Relaxed surfaces of NbTa3Ni2 (Cmmm)

Miller indices refer to the conventional cell with roughly a = 4.8 Å, b = 8.7 Å, c = 8.8 Å. A slab's termination, or an adsorbate's site, needn't be the most stable one. Unless it was free, the lattice is the bulk crystal's, which may come from another functional.

A (001) slab (4 Nb, 8 Ni and 12 Ta atoms), relaxed in r2SCAN with the first 12 atoms held:
24
Lattice="4.845 0 0 2.4225 4.3587 0 0 0 31.0828" pbc="T T F"
Ta 0 0 11.815
Ni 1.211 2.179 12.625
Ni 3.634 2.179 12.625
Ta 2.422 0 13.412
Nb 4.845 1.373 14.832
Nb 2.422 2.985 14.832
Ta 2.422 0 16.251
Ni 1.211 2.179 17.039
Ni 3.634 2.179 17.039
Ta 0 0 17.848
Ta 2.422 1.389 19.232
Ta 4.845 2.97 19.232
Ta 2.422 0 7.724
Ni 1.211 2.179 8.199
Ni 3.634 2.179 8.199
Ta 0 0 9.081
Ta 2.422 1.382 10.423
Ta 4.845 2.977 10.423
Ta 0 0 20.635
Ni 1.211 2.179 21.412
Ni 3.634 2.179 21.412
Ta 2.422 0 22.371
Nb 4.845 1.293 23.483
Nb 2.422 3.066 23.483

A (010) slab (6 Nb, 12 Ni and 18 Ta atoms), relaxed in r2SCAN with the first 12 atoms held:
36
Lattice="4.845 0 0 0 8.8011 0 0 0 26.6027" pbc="T T F"
Ta 0 1.419 11.809
Ta 2.422 3.017 11.809
Ta 2.422 5.785 11.809
Ta 0 7.382 11.809
Nb 2.422 0 13.182
Ta 0 4.401 13.198
Ni 1.211 2.207 13.988
Ni 3.634 2.207 13.988
Ni 1.211 6.594 13.988
Ni 3.634 6.594 13.988
Nb 0 0 14.794
Ta 2.422 4.401 14.778
Ta 2.422 1.383 7.596
Ta 0 3.041 7.585
Ta 0 5.76 7.585
Ta 2.422 7.418 7.596
Nb 0 0 8.603
Ta 2.422 4.401 8.607
Ni 1.212 2.209 9.647
Ni 3.633 2.209 9.647
Ni 1.212 6.592 9.647
Ni 3.633 6.592 9.647
Nb 2.422 0 10.409
Ta 0 4.401 10.39
Ta 2.422 1.413 16.176
Ta 0 3.017 16.171
Ta 0 5.784 16.171
Ta 2.422 7.388 16.176
Nb 0 0 17.501
Ta 2.422 4.401 17.512
Ni 1.214 2.216 18.376
Ni 3.631 2.216 18.376
Ni 1.214 6.585 18.376
Ni 3.631 6.585 18.376
Nb 2.422 0 18.893
Ta 0 4.401 18.859

A (113) slab (10 Nb, 20 Ni and 30 Ta atoms), relaxed in r2SCAN:
60
Lattice="4.9867 0 0 2.0743 15.4553 0 0 0 25.7634" pbc="T T F"
Ni 2.564 6.329 7.527
Ni 6.098 14.037 7.537
Nb 1.477 1.983 7.863
Ta 4.982 9.754 7.879
Ta 3.778 4.141 8.142
Ta 5.028 6.806 8.147
Ta 2.297 11.797 8.097
Ta 3.557 14.482 8.159
Nb 3.826 1.045 8.483
Ni 1.278 4.531 8.529
Ta 2.427 8.738 8.499
Ni 4.798 12.245 8.508
Ni 5.126 2.805 9.87
Ni 3.673 10.534 9.874
Ta 2.582 6.329 10.053
Nb 6.116 14.054 10.05
Ta 5.005 8.294 10.422
Ta 1.466 0.585 10.451
Ta 2.62 3.265 10.535
Ta 6.156 10.979 10.516
Ta 5.018 5.227 10.842
Nb 3.559 12.966 10.843
Ni 3.962 1.05 11.089
Ni 2.511 8.774 11.088
Ni 1.315 7.024 12.272
Ni 4.848 14.765 12.286
Ta 5.22 2.853 12.498
Nb 3.778 10.576 12.509
Ta 2.643 4.839 12.798
Ta 6.171 12.586 12.828
Ta 3.802 7.461 12.936
Ta 2.343 15.208 12.965
Ta 2.679 1.739 13.265
Nb 6.195 9.471 13.254
Ni 5.125 5.282 13.478
Ni 3.672 13.023 13.491
Ni 3.937 3.542 14.674
Ni 2.476 11.273 14.676
Nb 1.427 7.081 14.921
Ta 4.955 14.82 14.921
Ta 0.293 1.327 15.229
Ta 3.817 9.069 15.247
Ta 1.447 4.007 15.312
Ta 4.968 11.753 15.342
Nb 3.858 5.994 15.713
Ta 2.405 13.718 15.711
Ni 2.773 1.787 15.893
Ni 1.314 9.513 15.889
Ni 1.634 0.061 17.235
Nb 4.073 3.547 17.28
Ni 5.176 7.803 17.255
Ta 2.56 11.309 17.264
Ta 4.121 0.45 17.622
Ta 1.43 5.565 17.605
Ta 4.946 13.241 17.617
Ta 2.69 8.251 17.666
Nb 1.435 2.609 17.9
Ta 4.991 10.293 17.884
Ni 3.875 6.01 18.226
Ni 2.423 13.719 18.236

A (131) slab (10 Nb, 20 Ni and 30 Ta atoms), relaxed in r2SCAN:
60
Lattice="8.4743 0 0 4.155 9.147 0 0 0 25.6935" pbc="T T F"
Ni 0.313 0.145 7.522
Ni 2.388 4.668 7.529
Ta 4.439 0.924 7.871
Ta 6.52 5.489 7.898
Ta 1.768 2.18 8.115
Ta 7.274 2.157 8.11
Nb 3.855 6.747 8.128
Nb 9.342 6.734 8.089
Ta 4.516 3.548 8.489
Ni 8.701 4.246 8.496
Ta 6.603 8.179 8.491
Ni 10.787 8.853 8.506
Ni 6.665 3.966 9.858
Ni 8.745 8.553 9.859
Ta 0.315 0.178 10.037
Ta 2.391 4.722 10.028
Ta 3.111 1.557 10.411
Nb 5.176 6.136 10.393
Ta 6.029 1.491 10.504
Nb 8.129 6.06 10.501
Ta 8.811 2.849 10.823
Ta 10.883 7.456 10.829
Ni 4.574 3.647 11.065
Ni 6.654 8.225 11.064
Ni 2.491 3.289 12.246
Ni 4.566 7.876 12.245
Ta 6.722 4.041 12.465
Ta 8.801 8.647 12.471
Ta 7.455 0.86 12.784
Nb 9.528 5.434 12.764
Ta 1.841 0.819 12.91
Nb 3.923 5.393 12.93
Ta 4.65 2.179 13.222
Ta 6.729 6.785 13.229
Ni 8.885 2.95 13.449
Ni 10.96 7.537 13.447
Ni 6.797 2.601 14.63
Ni 8.877 7.179 14.629
Ta 2.568 3.37 14.864
Ta 4.641 7.977 14.87
Ta 3.268 0.188 15.189
Nb 5.322 4.766 15.193
Ta 6.185 0.122 15.283
Nb 8.275 4.69 15.301
Ta 8.981 1.502 15.657
Ta 11.06 6.104 15.665
Ni 4.706 2.274 15.834
Ni 6.786 6.86 15.835
Ni 2.664 1.973 17.187
Ta 6.848 2.647 17.203
Ni 4.75 6.581 17.198
Ta 8.936 7.279 17.205
Nb 4.109 4.092 17.604
Nb 9.596 4.079 17.565
Ta 11.683 8.646 17.579
Ta 6.177 8.669 17.584
Ta 4.858 0.755 17.823
Ta 6.931 5.337 17.796
Ni 8.983 1.534 18.171
Ni 11.063 6.158 18.164

A (021) slab (6 Nb, 12 Ni and 18 Ta atoms), relaxed in r2SCAN:
36
Lattice="4.845 0 0 2.4225 9.8212 0 0 0 25.3893" pbc="T T F"
Nb 2.422 1.397 7.681
Ta 2.422 4.678 7.666
Ni 3.623 8.773 7.804
Ni 6.067 8.773 7.804
Ta 4.845 3.217 8.232
Ta 4.845 6.465 8.176
Ta 4.845 0.703 9.392
Ta 2.422 7.208 9.501
Ni 1.209 4.881 9.831
Ni 3.636 4.881 9.831
Nb 2.422 2.531 10.008
Ta 4.845 9.061 10.014
Ta 4.845 6.61 11.39
Nb 4.845 3.243 11.485
Ni 1.213 0.896 11.685
Ni 3.632 0.896 11.685
Ta 2.422 8.42 11.984
Ta 2.422 5.165 12.098
Ta 2.422 2.572 13.291
Ta 4.845 9.139 13.405
Ni 3.632 6.842 13.704
Ni 6.058 6.842 13.704
Nb 4.845 4.494 13.904
Ta 4.845 1.127 13.999
Nb 2.422 5.207 15.381
Ta 2.422 8.498 15.375
Ni 1.209 2.857 15.558
Ni 3.636 2.857 15.558
Ta 2.422 0.53 15.889
Ta 4.845 7.035 15.998
Ta 4.845 1.273 17.213
Ta 4.845 4.521 17.157
Ni 3.644 8.786 17.585
Ni 6.045 8.786 17.585
Ta 2.422 3.06 17.724
Nb 2.422 6.341 17.708

A (130) slab (10 Nb, 20 Ni and 30 Ta atoms), relaxed in r2SCAN with the first 24 atoms held:
60
Lattice="8.4743 0 0 0 8.8011 0 0 0 26.2367" pbc="T T F"
Ta 2.956 4.401 11.201
Ni 4.402 2.207 11.256
Ta 0.164 3.017 11.256
Ta 5.847 4.401 11.311
Ta 0.164 5.785 11.256
Ni 4.402 6.594 11.256
Nb 0.871 0 12.434
Ta 6.561 1.419 12.502
Ni 2.324 2.207 12.502
Ni 2.324 6.594 12.502
Ta 6.561 7.382 12.502
Nb 3.777 0 12.57
Ni 0.247 2.207 13.748
Ta 4.484 3.017 13.748
Ta 7.276 4.401 13.693
Ta 4.484 5.785 13.748
Ni 0.247 6.594 13.748
Ta 1.692 4.401 13.803
Nb 5.19 0 14.926
Ta 2.406 1.419 14.994
Ni 6.643 2.207 14.994
Ni 6.643 6.594 14.994
Ta 2.406 7.382 14.994
Nb 8.097 0 15.062
Nb 3.777 0 7.636
Ni 2.238 2.155 7.581
Ni 2.238 6.646 7.581
Nb 0.831 0 7.672
Ta 6.384 1.305 7.726
Ta 6.384 7.496 7.726
Ni 0.078 2.291 8.658
Ta 7.012 4.401 8.735
Ni 0.078 6.51 8.658
Ta 4.325 2.984 8.798
Ta 1.523 4.401 8.795
Ta 4.325 5.817 8.798
Nb 5.028 0 9.988
Ta 2.248 1.427 10.002
Ni 6.503 2.21 10.024
Ni 6.503 6.591 10.024
Ta 2.248 7.374 10.002
Nb 7.995 0 10.061
Ni 4.542 2.195 16.223
Ta 3.074 4.401 16.18
Ta 5.998 4.401 16.245
Ni 4.542 6.606 16.223
Ta 0.319 3.002 16.253
Ta 0.319 5.799 16.253
Nb 1.064 0 17.421
Nb 4.073 0 17.546
Ta 6.708 1.465 17.471
Ta 6.708 7.336 17.471
Ni 2.493 2.144 17.589
Ni 2.493 6.657 17.589
Ta 4.66 3.109 18.534
Ta 4.66 5.692 18.534
Ta 1.752 4.401 18.577
Ta 7.302 4.401 18.6
Ni 0.334 2.277 18.692
Ni 0.334 6.524 18.692

A (112) slab (8 Nb, 16 Ni and 24 Ta atoms), relaxed in r2SCAN:
48
Lattice="4.9867 0 0 -0.2793 12.2145 0 0 0 27.0959" pbc="T T F"
Ni -0.094 11.021 7.562
Ta 0.111 1.302 8.166
Ta 2.357 11.425 8.194
Ta 1.132 8.87 8.545
Nb 3.803 6.779 8.653
Ni 1.349 3.294 8.946
Ni 3.653 9.365 8.886
Nb 1.213 5.912 9.435
Ta 3.833 3.918 9.476
Ta 2.63 1.234 9.963
Ta -0.043 11.424 10.006
Ni 0.127 1.842 10.505
Ni 2.49 7.937 10.498
Ta 2.397 10.51 10.994
Ta -0.013 8.503 11.073
Nb 1.405 3.888 11.505
Ta 3.816 5.862 11.46
Ni 3.965 0.361 12.03
Ni 1.324 6.464 12.026
Nb 3.799 2.951 12.503
Ta 1.466 0.916 12.57
Ta 0 10.525 12.986
Ta 2.592 8.51 13.065
Ni 0.135 4.991 13.545
Ni 2.498 11.097 13.551
Ta 0.041 7.578 14.031
Ta 2.633 5.563 14.11
Ta 1.447 2.958 14.526
Nb 4.1 0.922 14.593
Ni 3.934 3.512 15.066
Ni 1.309 9.624 15.07
Ta 3.803 10.226 15.636
Nb 1.228 12.2 15.591
Ta 2.646 7.585 16.023
Ta 0.236 5.578 16.101
Ni 2.786 2.031 16.591
Ni 0.143 8.151 16.598
Ta 0.282 2.64 17.133
Ta 2.676 4.664 17.09
Ta 3.786 12.17 17.62
Nb 1.42 10.176 17.661
Ni 1.563 0.58 18.15
Ni 3.967 6.723 18.21
Nb 3.817 9.309 18.443
Ta 1.501 7.218 18.551
Ta 2.801 2.571 18.93
Ta 0.276 4.663 18.902
Ni 2.727 5.067 19.534

A (012) slab (12 Nb, 24 Ni and 36 Ta atoms), relaxed in r2SCAN:
72
Lattice="4.845 0 0 0 19.5303 0 0 0 25.4473" pbc="T T F"
Nb 0 1.117 7.643
Ta 2.422 11.043 7.646
Ta 0 4.588 7.74
Ta 2.422 14.189 7.67
Ni 1.227 6.918 7.776
Ni 3.618 6.918 7.776
Ni 1.203 16.575 7.797
Ni 3.642 16.575 7.797
Ta 0 9.199 8.151
Ta 0 12.408 8.213
Ta 2.422 18.875 8.191
Nb 2.422 2.652 8.255
Nb 2.422 5.079 9.399
Ta 0 14.852 9.409
Ta 2.422 8.401 9.517
Ta 0 18.162 9.521
Ni 1.212 0.942 9.838
Ni 3.633 0.942 9.838
Ni 1.213 10.712 9.824
Ni 3.632 10.712 9.824
Nb 0 6.549 10.027
Ta 2.422 16.298 10.024
Ta 0 3.249 10.059
Ta 2.422 13.04 10.052
Nb 0 8.977 11.408
Ta 2.422 18.755 11.41
Ta 2.422 2.548 11.499
Ta 0 12.319 11.474
Ni 1.21 4.865 11.723
Ni 3.635 4.865 11.723
Ni 1.211 14.639 11.712
Ni 3.634 14.639 11.712
Ta 2.422 7.14 12.035
Ta 0 16.93 11.989
Ta 0 0.646 12.127
Nb 2.422 10.424 12.129
Ta 0 3.17 13.321
Nb 2.422 12.922 13.318
Ta 2.422 16.206 13.413
Ta 0 6.416 13.459
Ni 1.211 8.708 13.735
Ni 3.634 8.708 13.735
Ni 1.21 18.481 13.724
Ni 3.635 18.481 13.724
Ta 2.422 1.268 13.949
Ta 2.422 4.591 14.037
Ta 0 11.027 13.973
Nb 0 14.37 14.039
Ta 0 0.567 15.388
Ta 2.422 7.048 15.423
Ta 2.422 10.306 15.395
Nb 0 16.798 15.421
Ni 1.212 2.874 15.61
Ni 3.633 2.874 15.61
Ni 1.213 12.634 15.623
Ni 3.632 12.634 15.623
Ta 0 5.184 15.927
Ta 2.422 14.945 15.93
Ta 0 8.494 16.038
Nb 2.422 18.267 16.048
Nb 2.422 1.164 17.192
Ta 0 10.939 17.234
Ta 2.422 4.471 17.257
Ta 0 14.147 17.296
Ni 1.203 6.771 17.65
Ni 3.642 6.771 17.65
Ni 1.227 16.428 17.671
Ni 3.618 16.428 17.671
Ta 0 18.759 17.707
Nb 0 2.699 17.804
Ta 2.422 9.157 17.777
Ta 2.422 12.304 17.801

A (130) slab (20 Nb, 40 Ni and 60 Ta atoms), relaxed in r2SCAN:
120
Lattice="8.4743 0 0 0 17.6021 0 0 0 27.4693" pbc="T T F"
Ni 4.524 2.293 7.6
Ni 4.524 6.508 7.6
Ta 3.103 4.401 7.717
Ta 6.029 4.401 7.703
Ta 0.203 3.121 7.751
Ta 0.203 5.68 7.751
Ni 2.375 2.143 8.705
Ni 2.375 6.658 8.705
Nb 0.864 0.01 8.799
Nb 3.867 0.039 8.834
Ta 6.638 1.501 8.83
Ta 6.638 7.3 8.83
Nb 0.864 8.791 8.799
Nb 3.867 8.763 8.834
Ni 2.365 10.934 8.76
Ni 2.365 15.469 8.76
Ta 6.497 10.048 8.919
Ta 6.497 16.355 8.919
Ni 0.19 11.08 9.811
Ni 0.19 15.323 9.811
Ta 7.15 13.202 9.9
Ta 4.471 11.774 9.977
Ta 1.647 13.202 9.951
Ta 4.471 14.629 9.977
Ni 0.316 2.22 10.075
Ta 4.524 3.007 10.054
Ta 1.777 4.401 10.128
Ta 7.316 4.401 10.061
Ta 4.524 5.794 10.054
Ni 0.316 6.581 10.075
Nb 5.182 0.035 11.188
Nb 5.182 8.766 11.188
Ta 2.382 10.226 11.162
Ni 6.631 11.003 11.197
Ni 6.631 15.401 11.197
Ta 2.382 16.178 11.162
Ta 2.438 1.419 11.289
Ni 6.682 2.212 11.316
Ni 6.682 6.589 11.316
Ta 2.438 7.382 11.289
Nb 8.138 8.811 11.301
Nb 8.138 17.592 11.301
Ta 3.077 13.202 12.33
Ni 4.545 10.99 12.441
Ta 0.307 11.818 12.399
Ta 0.307 14.585 12.399
Ni 4.545 15.414 12.441
Ta 3.161 4.401 12.515
Ta 5.978 13.202 12.473
Ni 4.592 2.21 12.551
Ta 0.364 3.013 12.56
Ta 6.025 4.401 12.643
Ta 0.364 5.788 12.56
Ni 4.592 6.591 12.551
Nb 1.055 0.001 13.651
Nb 1.055 8.8 13.651
Ta 6.701 10.222 13.692
Ni 2.469 11.018 13.673
Ni 2.469 15.386 13.673
Ta 6.701 16.181 13.692
Nb 3.922 -0.001 13.818
Ta 6.75 1.421 13.777
Ni 2.508 2.217 13.797
Ni 2.508 6.585 13.797
Ta 6.75 7.38 13.777
Nb 3.922 8.802 13.818
Ta 7.426 13.202 14.826
Ni 0.385 11.011 14.919
Ta 4.613 11.814 14.909
Ta 4.613 14.589 14.909
Ni 0.385 15.392 14.919
Ni 0.432 2.189 15.028
Ta 7.473 4.401 14.996
Ni 0.432 6.613 15.028
Ta 1.816 13.202 14.954
Ta 4.67 3.017 15.07
Ta 1.9 4.401 15.139
Ta 4.67 5.784 15.07
Nb 5.313 0.01 16.168
Nb 5.313 8.791 16.168
Ta 2.538 10.22 16.18
Ni 6.77 11.014 16.153
Ni 6.77 15.39 16.153
Ta 2.538 16.183 16.18
Ta 2.595 1.425 16.307
Ni 6.82 2.202 16.272
Ni 6.82 6.6 16.272
Ta 2.595 7.377 16.307
Nb 8.269 8.836 16.281
Nb 8.269 17.567 16.281
Ta 3.2 13.202 17.341
Ni 4.661 11.021 17.394
Ta 0.453 11.809 17.415
Ta 6.135 13.202 17.408
Ta 0.453 14.595 17.415
Ni 4.661 15.382 17.394
Ta 0.506 2.973 17.492
Ta 3.329 4.401 17.518
Ta 0.506 5.828 17.492
Ta 6.301 4.401 17.569
Ni 4.787 2.279 17.659
Ni 4.787 6.522 17.659
Ta 6.954 1.247 18.551
Ta 6.954 7.554 18.551
Nb 1.109 8.84 18.635
Ta 6.814 10.302 18.639
Ta 6.814 16.101 18.639
Nb 1.109 17.564 18.635
Ni 2.612 2.133 18.709
Ni 2.612 6.668 18.709
Nb 4.113 8.811 18.671
Nb 4.113 17.592 18.671
Ni 2.602 10.944 18.764
Ni 2.602 15.459 18.764
Ta 4.774 11.922 19.718
Ta 4.774 14.481 19.718
Ta 1.874 13.202 19.753
Ta 7.422 13.202 19.766
Ni 0.453 11.094 19.869
Ni 0.453 15.309 19.869
